Relaxed structures from a DFT study of these cases:
- triisobutylaluminium adsorbed on bare Ru(0001)
- the reaction Al(iBu)3 → AlC4H9* + C4H9* + C4H9* (in which further bonds part too; Al(iBu)3 = triisobutylaluminium) on bare Ru(0001)
- the reaction Al(iBu)3 → C12H26Al* + H* (by C-H scission; Al(iBu)3 = triisobutylaluminium) on bare Ru(0001)

They can include metastable forms and reference structures, such as a clean host or a free molecule. Learned potentials proposed many of the starting structures, and made any amorphous part.

A slab (AlC12H27Ru100), relaxed in r2SCAN+rVV10 with the first 50 atoms held:
140
Lattice="13.485 0 0 -6.7425 11.6784 0 0 0 30" pbc="T T F"
Ru 0 1.557 6
Ru 2.697 1.557 6
Ru 5.394 1.557 6
Ru 8.091 1.557 6
Ru 10.788 1.557 6
Ru -1.348 3.893 6
Ru 1.348 3.893 6
Ru 4.045 3.893 6
Ru 6.742 3.893 6
Ru 9.44 3.893 6
Ru -2.697 6.228 6
Ru 0 6.228 6
Ru 2.697 6.228 6
Ru 5.394 6.228 6
Ru 8.091 6.228 6
Ru -4.045 8.564 6
Ru -1.348 8.564 6
Ru 1.348 8.564 6
Ru 4.045 8.564 6
Ru 6.742 8.564 6
Ru -5.394 10.9 6
Ru -2.697 10.9 6
Ru 0 10.9 6
Ru 2.697 10.9 6
Ru 5.394 10.9 6
Ru 1.348 0.779 8.126
Ru 4.045 0.779 8.126
Ru 6.742 0.779 8.126
Ru 9.44 0.779 8.126
Ru 12.136 0.779 8.126
Ru 0 3.114 8.126
Ru 2.697 3.114 8.126
Ru 5.394 3.114 8.126
Ru 8.091 3.114 8.126
Ru 10.788 3.114 8.126
Ru -1.348 5.45 8.126
Ru 1.348 5.45 8.126
Ru 4.045 5.45 8.126
Ru 6.742 5.45 8.126
Ru 9.44 5.45 8.126
Ru -2.697 7.786 8.126
Ru 0 7.786 8.126
Ru 2.697 7.786 8.126
Ru 5.394 7.786 8.126
Ru 8.091 7.786 8.126
Ru -4.045 10.121 8.126
Ru -1.348 10.121 8.126
Ru 1.348 10.121 8.126
Ru 4.045 10.121 8.126
Ru 6.742 10.121 8.126
Ru 8.088 1.558 10.246
Ru -1.342 3.883 10.245
Ru 1.342 3.885 10.241
Ru 4.047 3.892 10.247
Ru 9.44 3.886 10.245
Ru -2.698 6.243 10.241
Ru 2.701 6.24 10.239
Ru -1.362 8.565 10.234
Ru 1.361 8.564 10.242
Ru 6.746 8.565 10.25
Ru 0.004 10.907 10.249
Ru 0 1.56 10.259
Ru 2.699 1.559 10.252
Ru 5.402 1.558 10.251
Ru 10.788 1.551 10.257
Ru 6.744 3.894 10.261
Ru 0.001 6.231 10.257
Ru 5.398 6.232 10.252
Ru 8.086 6.232 10.253
Ru -4.047 8.562 10.251
Ru 4.046 8.559 10.253
Ru -5.395 10.905 10.258
Ru -2.698 10.908 10.253
Ru 2.703 10.902 10.255
Ru 5.403 10.897 10.256
Ru 1.361 0.795 12.332
Ru 4.043 0.789 12.337
Ru 6.726 0.78 12.295
Ru 12.13 0.771 12.331
Ru 0.007 3.129 12.307
Ru 5.395 3.116 12.297
Ru 8.076 3.138 12.295
Ru 2.696 3.168 12.295
Ru 10.795 3.161 12.292
Ru -1.397 5.422 12.315
Ru 1.393 5.427 12.306
Ru 9.442 5.448 12.298
Ru 4.045 5.451 12.299
Ru 6.744 5.451 12.304
Ru -2.684 7.76 12.304
Ru -0.001 7.84 12.324
Ru 2.691 7.77 12.308
Ru 5.396 7.79 12.3
Ru 8.076 7.764 12.298
Ru -1.304 10.112 12.289
Ru 1.313 10.096 12.291
Ru 4.062 10.12 12.333
Ru 6.744 10.073 12.292
Ru 9.449 0.769 12.386
Ru -4.047 10.14 12.377
C 2.725 0.062 14.065
H 8.847 1.133 14.146
C 4.054 11.662 14.063
H -4.03 9.473 14.155
Al -0.008 6.226 14.272
H 11.78 0.445 14.362
H 1.844 0.686 14.378
H 3.611 0.691 14.364
H 4.156 10.583 14.366
C 9.654 0.641 14.835
C -4.004 10.42 14.835
H -1.838 10.347 14.971
H 1.769 10.479 15
H 10.713 2.523 15.056
H 7.329 10.382 15.075
H -0.13 3.409 15.243
C -2.713 10.231 15.622
C 2.101 11.308 15.636
C 10.14 1.819 15.67
C -5.256 10.255 15.687
H 1.889 4.67 15.962
H 7.959 0.098 16.071
H 9.301 2.36 16.111
H -2.671 9.236 16.069
H -5.295 9.263 16.141
C 0.208 6.002 16.214
C 0.151 3.477 16.301
H 2.713 10.894 16.443
H -2.646 10.979 16.417
H 10.791 1.46 16.473
H -5.267 11.009 16.479
H 0.7 2.566 16.557
C 0.984 4.724 16.583
H 0.748 6.886 16.578
H -0.765 6.004 16.722
H -0.773 3.493 16.888
C 1.422 4.752 18.047
H 1.981 3.851 18.313
H 2.055 5.618 18.25
H 0.548 4.813 18.704

A slab (AlC12H27Ru100), relaxed in r2SCAN+rVV10 with the first 50 atoms held:
140
Lattice="13.485 0 0 -6.7425 11.6784 0 0 0 30" pbc="T T F"
Ru 0 1.557 6
Ru 2.697 1.557 6
Ru 5.394 1.557 6
Ru 8.091 1.557 6
Ru 10.788 1.557 6
Ru -1.348 3.893 6
Ru 1.348 3.893 6
Ru 4.045 3.893 6
Ru 6.742 3.893 6
Ru 9.44 3.893 6
Ru -2.697 6.228 6
Ru 0 6.228 6
Ru 2.697 6.228 6
Ru 5.394 6.228 6
Ru 8.091 6.228 6
Ru -4.045 8.564 6
Ru -1.348 8.564 6
Ru 1.348 8.564 6
Ru 4.045 8.564 6
Ru 6.742 8.564 6
Ru -5.394 10.9 6
Ru -2.697 10.9 6
Ru 0 10.9 6
Ru 2.697 10.9 6
Ru 5.394 10.9 6
Ru 1.348 0.779 8.126
Ru 4.045 0.779 8.126
Ru 6.742 0.779 8.126
Ru 9.44 0.779 8.126
Ru 12.136 0.779 8.126
Ru 0 3.114 8.126
Ru 2.697 3.114 8.126
Ru 5.394 3.114 8.126
Ru 8.091 3.114 8.126
Ru 10.788 3.114 8.126
Ru -1.348 5.45 8.126
Ru 1.348 5.45 8.126
Ru 4.045 5.45 8.126
Ru 6.742 5.45 8.126
Ru 9.44 5.45 8.126
Ru -2.697 7.786 8.126
Ru 0 7.786 8.126
Ru 2.697 7.786 8.126
Ru 5.394 7.786 8.126
Ru 8.091 7.786 8.126
Ru -4.045 10.121 8.126
Ru -1.348 10.121 8.126
Ru 1.348 10.121 8.126
Ru 4.045 10.121 8.126
Ru 6.742 10.121 8.126
Ru 0.002 1.562 10.248
Ru -1.36 3.9 10.221
Ru 1.351 3.891 10.247
Ru 4.041 3.891 10.247
Ru 9.434 3.896 10.247
Ru -2.7 6.222 10.233
Ru 2.7 6.234 10.247
Ru -4.041 8.562 10.238
Ru 1.358 8.565 10.248
Ru 4.043 8.565 10.248
Ru -5.386 10.892 10.236
Ru 0.009 10.9 10.24
Ru 2.698 1.56 10.268
Ru 5.4 1.563 10.256
Ru 8.095 1.555 10.251
Ru 10.785 1.557 10.258
Ru 6.742 3.892 10.259
Ru 0 6.227 10.251
Ru 5.393 6.229 10.26
Ru 8.089 6.227 10.257
Ru -1.351 8.565 10.251
Ru 6.744 8.566 10.261
Ru -2.699 10.89 10.253
Ru 2.698 10.902 10.251
Ru 5.395 10.903 10.255
Ru 4.092 0.765 12.294
Ru 6.762 0.784 12.294
Ru 9.44 0.77 12.302
Ru 12.108 0.791 12.306
Ru 5.437 3.12 12.291
Ru 8.09 3.112 12.303
Ru 10.788 3.125 12.298
Ru -0.045 3.158 12.269
Ru -1.349 5.466 12.29
Ru 1.321 5.473 12.292
Ru 4.055 5.466 12.309
Ru 6.759 5.461 12.302
Ru 9.432 5.455 12.295
Ru -2.678 7.74 12.308
Ru 0.015 7.777 12.298
Ru 2.697 7.806 12.299
Ru 5.393 7.798 12.303
Ru 8.077 7.771 12.3
Ru -1.289 10.106 12.301
Ru 1.35 10.117 12.301
Ru 4.05 10.119 12.306
Ru 6.717 10.089 12.292
Ru 1.337 0.748 12.372
Ru 2.716 3.147 12.414
Ru -4.055 10.152 12.418
H -2.678 9.284 13.295
Al 1.212 2.374 14.316
H 3.863 5.359 14.295
H 4.153 0.596 14.409
C 1.418 0.105 14.5
H 4.212 2.795 14.537
C -4.218 10.762 14.5
C 3.237 3.292 14.639
H 12.211 1.259 14.71
H -6.305 11.316 14.656
H 10.944 3.372 14.836
H 1.397 5.387 14.83
H 7.991 9.075 15.036
H -2.095 10.693 15.034
C -2.931 11.393 15.004
C 3.455 4.724 15.136
H -3.776 8.8 15.346
H 1.545 0.72 15.429
C -4.566 9.554 15.365
H 10.027 2.005 15.499
H 2.839 2.736 15.527
C 2.184 5.412 15.6
C 12.188 1.807 15.687
C 10.91 2.632 15.653
C -0.045 2.704 15.816
H -0.333 3.759 15.789
H 5.483 4.361 15.814
H 2.37 6.46 15.838
H 3.669 0.126 16.018
C 4.549 4.779 16.197
H -4.709 9.875 16.408
H 1.785 4.917 16.491
H 4.738 5.808 16.51
H 11.283 0.057 16.596
H 10.787 3.194 16.584
H 13.034 0.148 16.818
C 12.117 0.74 16.773
H 0.436 2.542 16.79
H 4.25 4.202 17.078
H 11.975 1.208 17.751

A slab (AlC12H27Ru100), relaxed in r2SCAN+rVV10 with the first 50 atoms held:
140
Lattice="13.485 0 0 -6.7425 11.6784 0 0 0 30" pbc="T T F"
Ru 0 1.557 6
Ru 2.697 1.557 6
Ru 5.394 1.557 6
Ru 8.091 1.557 6
Ru 10.788 1.557 6
Ru -1.349 3.893 6
Ru 1.348 3.893 6
Ru 4.045 3.893 6
Ru 6.742 3.893 6
Ru 9.439 3.893 6
Ru -2.697 6.229 6
Ru 0 6.229 6
Ru 2.697 6.229 6
Ru 5.394 6.229 6
Ru 8.091 6.229 6
Ru -4.046 8.564 6
Ru -1.349 8.564 6
Ru 1.348 8.564 6
Ru 4.045 8.564 6
Ru 6.742 8.564 6
Ru -5.394 10.9 6
Ru -2.697 10.9 6
Ru 0 10.9 6
Ru 2.697 10.9 6
Ru 5.394 10.9 6
Ru 1.348 0.779 8.126
Ru 4.045 0.779 8.126
Ru 6.742 0.779 8.126
Ru 9.439 0.779 8.126
Ru 12.136 0.779 8.126
Ru 0 3.114 8.126
Ru 2.697 3.114 8.126
Ru 5.394 3.114 8.126
Ru 8.091 3.114 8.126
Ru 10.788 3.114 8.126
Ru -1.349 5.45 8.126
Ru 1.348 5.45 8.126
Ru 4.045 5.45 8.126
Ru 6.742 5.45 8.126
Ru 9.439 5.45 8.126
Ru -2.697 7.786 8.126
Ru 0 7.786 8.126
Ru 2.697 7.786 8.126
Ru 5.394 7.786 8.126
Ru 8.091 7.786 8.126
Ru -4.046 10.121 8.126
Ru -1.349 10.121 8.126
Ru 1.348 10.121 8.126
Ru 4.045 10.121 8.126
Ru 6.742 10.121 8.126
Ru -0.002 1.561 10.242
Ru -1.363 3.891 10.225
Ru 1.359 3.89 10.23
Ru 9.435 3.892 10.25
Ru 0 6.229 10.244
Ru -1.354 8.563 10.249
Ru -5.412 10.908 10.248
Ru -2.687 10.898 10.234
Ru 0 10.9 10.25
Ru 2.694 10.892 10.236
Ru 2.687 1.562 10.256
Ru 5.402 1.556 10.257
Ru 8.081 1.56 10.258
Ru 10.804 1.559 10.26
Ru 4.049 3.892 10.252
Ru 6.74 3.893 10.26
Ru -2.699 6.236 10.252
Ru 2.698 6.238 10.253
Ru 5.393 6.231 10.257
Ru 8.09 6.226 10.256
Ru -4.041 8.548 10.251
Ru 1.355 8.563 10.253
Ru 4.042 8.555 10.254
Ru 6.74 8.561 10.251
Ru 5.41 10.912 10.258
Ru 4.035 0.786 12.321
Ru 6.73 0.78 12.3
Ru 9.412 0.791 12.293
Ru 5.407 3.123 12.3
Ru 8.074 3.133 12.3
Ru 10.798 3.147 12.3
Ru -0.007 3.2 12.279
Ru 2.684 3.165 12.304
Ru -1.344 5.443 12.296
Ru 6.738 5.45 12.305
Ru 9.442 5.442 12.304
Ru 1.341 5.453 12.295
Ru 4.043 5.452 12.302
Ru -2.686 7.755 12.301
Ru -0.004 7.786 12.3
Ru 2.689 7.768 12.307
Ru 5.4 7.774 12.302
Ru 8.081 7.763 12.296
Ru -4.041 10.08 12.286
Ru -1.307 10.108 12.289
Ru 1.316 10.097 12.289
Ru 4.068 10.121 12.32
Ru 6.759 10.081 12.297
Ru 1.443 0.727 12.427
Ru 12.056 0.726 12.466
H 9.083 0.805 14.147
C 2.659 0.374 14.221
H 3.782 0.703 14.162
H -3.911 9.792 14.156
H 4.176 10.358 14.176
C 4.387 11.505 14.245
Al 0.065 1.804 14.265
C 9.874 0.435 14.887
H 2.568 3.346 14.948
H 7.268 10.421 14.915
C -4.06 10.666 14.88
H 2.394 1.1 15.002
H 5.158 11.421 15.028
H 10.737 2.414 15.144
H 2.057 10.23 15.064
H -1.92 10.662 15.253
C -5.361 10.336 15.596
C 10.175 1.671 15.718
H 0.422 4.362 15.658
C 2.356 11.075 15.694
C -2.854 10.516 15.806
C 2.399 3.642 15.994
H -5.344 9.314 15.979
H 9.249 2.144 16.054
H 2.851 4.629 16.113
H 1.454 11.511 16.13
C 0.27 2.269 16.174
C 0.916 3.66 16.346
H -2.829 9.525 16.263
H -5.518 11.019 16.435
H 2.984 10.69 16.503
H 10.759 1.393 16.6
H -0.727 2.283 16.627
H 2.944 2.937 16.633
H -2.903 11.266 16.601
H 0.847 1.531 16.746
C 0.718 4.182 17.768
H 1.156 5.176 17.889
H -0.343 4.246 18.018
H 1.194 3.513 18.491
